Relaxed surfaces of MoAs2Se (P-1)

Miller indices refer to the conventional cell with roughly a = 6.2 Å, b = 6.3 Å, c = 8.3 Å, alpha = 101.0°, beta = 92.8°, gamma = 90.0°. A slab's termination, or an adsorbate's site, needn't be the most stable one. Unless it was free, the lattice is the bulk crystal's, which may come from another functional.

A (001) slab (16 As, 8 Mo and 8 Se atoms), relaxed in r2SCAN with the first 16 atoms held:
32
Lattice="6.3078 0 0 -0.004 6.5064 0 0 0 29.5046" pbc="T T F"
Se 5.578 2.417 6.01
Se 5.586 5.708 6.014
As 2.466 0.803 6.6
As 2.531 4.064 6.946
Mo 4.9 0.808 7.788
Mo 4.94 4.063 7.762
Mo 0.859 2.409 7.994
Mo 0.856 5.716 8.007
As 3.253 2.402 9.046
As 3.253 5.722 9.054
Se 0.188 4.051 9.74
Se 0.19 0.82 9.766
As 3.803 2.818 11.508
As 3.812 5.303 11.51
As 1.578 2.82 12.629
As 1.587 5.305 12.631
Se 5.18 0.785 14.371
Se 5.21 4.075 14.406
As 2.143 2.463 15.034
As 2.147 5.647 15.041
Mo 4.549 2.425 16.126
Mo 4.548 5.687 16.188
Mo 0.521 0.79 16.294
Mo 0.515 4.061 16.368
As 2.906 0.848 17.44
As 2.946 4.027 17.463
Se 6.154 2.39 18.066
Se 6.194 5.702 18.121
As 3.696 3.709 19.819
As 3.19 1.276 19.887
As 0.997 1.891 20.799
As 1.695 4.034 21.208

A (001) slab with H added as an adsorbate (16 As, 1 H, 8 Mo and 8 Se atoms), relaxed in r2SCAN with the first 16 atoms held:
33
Lattice="6.3078 0 0 -0.004 6.5064 0 0 0 29.5046" pbc="T T F"
As 1.705 4.014 5.781
As 1.026 1.867 6.198
As 3.222 1.282 7.12
As 3.691 3.722 7.203
Se 6.181 2.405 8.942
Se 6.201 5.698 8.9
As 2.933 0.832 9.562
As 2.931 4.029 9.561
Mo 0.534 0.798 10.705
Mo 0.525 4.067 10.671
Mo 4.553 5.695 10.831
Mo 4.561 2.425 10.866
As 2.155 2.464 11.975
As 2.154 5.66 11.975
Se 5.204 0.797 12.631
Se 5.202 4.072 12.606
As 1.58 2.823 14.38
As 1.588 5.309 14.378
As 3.793 2.825 15.514
As 3.803 5.297 15.515
Se 0.164 0.809 17.26
Se 0.174 4.062 17.267
As 3.218 2.483 17.94
As 3.217 5.642 17.938
Mo 0.816 2.435 19.025
Mo 0.814 5.691 19.023
Mo 4.862 0.808 19.22
Mo 4.879 4.062 19.234
As 2.452 0.807 20.308
As 2.436 4.062 20.37
Se 5.515 2.434 20.994
Se 5.515 5.691 20.993
H 2.276 0.806 21.813

A (001) slab with H added as an adsorbate (16 As, 1 H, 8 Mo and 8 Se atoms), relaxed in r2SCAN with the first 16 atoms held:
33
Lattice="6.3078 0 0 -0.004 6.5064 0 0 0 29.5046" pbc="T T F"
Se 5.578 2.417 6.01
Se 5.586 5.708 6.014
As 2.466 0.803 6.6
As 2.531 4.064 6.946
Mo 4.9 0.808 7.788
Mo 4.94 4.063 7.762
Mo 0.859 2.409 7.994
Mo 0.856 5.716 8.007
As 3.253 2.402 9.046
As 3.253 5.722 9.054
Se 0.188 4.051 9.74
Se 0.19 0.82 9.766
As 3.803 2.818 11.508
As 3.812 5.303 11.51
As 1.578 2.82 12.629
As 1.587 5.305 12.631
Se 5.16 0.802 14.379
Se 5.202 4.073 14.425
As 2.129 2.468 15.042
As 2.124 5.655 15.04
Mo 4.52 2.428 16.155
Mo 4.528 5.702 16.185
Mo 0.51 0.807 16.302
Mo 0.518 4.066 16.372
As 2.888 0.825 17.41
As 2.931 4.035 17.463
Se 6.178 2.401 18.086
Se 6.155 5.716 18.113
As 3.561 3.631 19.83
As 3.075 1.188 19.895
As 0.795 1.649 20.556
As 1.384 4.022 20.974
H 2.007 3.669 22.322

A (001) slab (16 As, 8 Mo and 8 Se atoms), relaxed in r2SCAN with the first 16 atoms held:
32
Lattice="6.3078 0 0 -0.004 6.5064 0 0 0 29.5046" pbc="T T F"
As 1.705 4.014 5.781
As 1.026 1.867 6.198
As 3.222 1.282 7.12
As 3.691 3.722 7.203
Se 6.181 2.405 8.942
Se 6.201 5.698 8.9
As 2.933 0.832 9.562
As 2.931 4.029 9.561
Mo 0.534 0.798 10.705
Mo 0.525 4.067 10.671
Mo 4.553 5.695 10.831
Mo 4.561 2.425 10.866
As 2.155 2.464 11.975
As 2.154 5.66 11.975
Se 5.204 0.797 12.631
Se 5.202 4.072 12.606
As 1.582 2.825 14.382
As 1.594 5.31 14.38
As 3.782 2.834 15.526
As 3.793 5.281 15.528
Se 0.158 0.807 17.269
Se 0.164 4.06 17.286
As 3.235 2.451 18.018
As 3.234 5.666 18.017
Mo 0.835 2.431 19.03
Mo 0.833 5.689 19.03
Mo 4.901 0.807 19.26
Mo 4.9 4.06 19.283
As 2.472 0.807 20.277
As 2.467 4.061 20.322
Se 5.568 2.428 21.03
Se 5.566 5.693 21.03

A (001) slab with OH added as an adsorbate (16 As, 1 H, 8 Mo, 1 O and 8 Se atoms), relaxed in r2SCAN with the first 16 atoms held:
34
Lattice="6.3078 0 0 -0.004 6.5064 0 0 0 29.5046" pbc="T T F"
As 1.705 4.014 5.781
As 1.026 1.867 6.198
As 3.222 1.282 7.12
As 3.691 3.722 7.203
Se 6.181 2.405 8.942
Se 6.201 5.698 8.9
As 2.933 0.832 9.562
As 2.931 4.029 9.561
Mo 0.534 0.798 10.705
Mo 0.525 4.067 10.671
Mo 4.553 5.695 10.831
Mo 4.561 2.425 10.866
As 2.155 2.464 11.975
As 2.154 5.66 11.975
Se 5.204 0.797 12.631
Se 5.202 4.072 12.606
As 1.581 2.825 14.381
As 1.589 5.31 14.378
As 3.796 2.828 15.511
As 3.805 5.299 15.511
Se 0.181 0.81 17.259
Se 0.165 4.063 17.266
As 3.228 2.49 17.95
As 3.228 5.64 17.945
Mo 0.825 2.447 19.022
Mo 0.824 5.681 19.021
Mo 4.882 0.808 19.22
Mo 4.888 4.063 19.246
As 2.497 0.804 20.269
As 2.433 4.059 20.361
Se 5.529 2.435 20.999
Se 5.529 5.692 21
O 2.474 0.801 22.059
H 1.56 0.771 22.373

A (001) slab with OH added as an adsorbate (16 As, 1 H, 8 Mo, 1 O and 8 Se atoms), relaxed in r2SCAN with the first 16 atoms held:
34
Lattice="6.3078 0 0 -0.004 6.5064 0 0 0 29.5046" pbc="T T F"
Se 5.578 2.417 6.01
Se 5.586 5.708 6.014
As 2.466 0.803 6.6
As 2.531 4.064 6.946
Mo 4.9 0.808 7.788
Mo 4.94 4.063 7.762
Mo 0.859 2.409 7.994
Mo 0.856 5.716 8.007
As 3.253 2.402 9.046
As 3.253 5.722 9.054
Se 0.188 4.051 9.74
Se 0.19 0.82 9.766
As 3.803 2.818 11.508
As 3.812 5.303 11.51
As 1.578 2.82 12.629
As 1.587 5.305 12.631
Se 5.211 0.808 14.371
Se 5.166 4.064 14.366
As 2.14 2.461 15.067
As 2.144 5.664 15.072
Mo 4.54 2.429 16.129
Mo 4.542 5.696 16.134
Mo 0.5 0.813 16.344
Mo 0.474 4.06 16.321
As 2.901 4.064 17.408
As 2.92 0.814 17.46
Se 6.132 2.452 18.097
Se 6.161 5.676 18.098
As 3.488 0.601 19.867
As 2.749 2.792 20.676
As 1.319 0.824 20.985
As 2.804 1.535 22.818
H 0.933 2.851 23.326
O 1.679 2.507 23.832
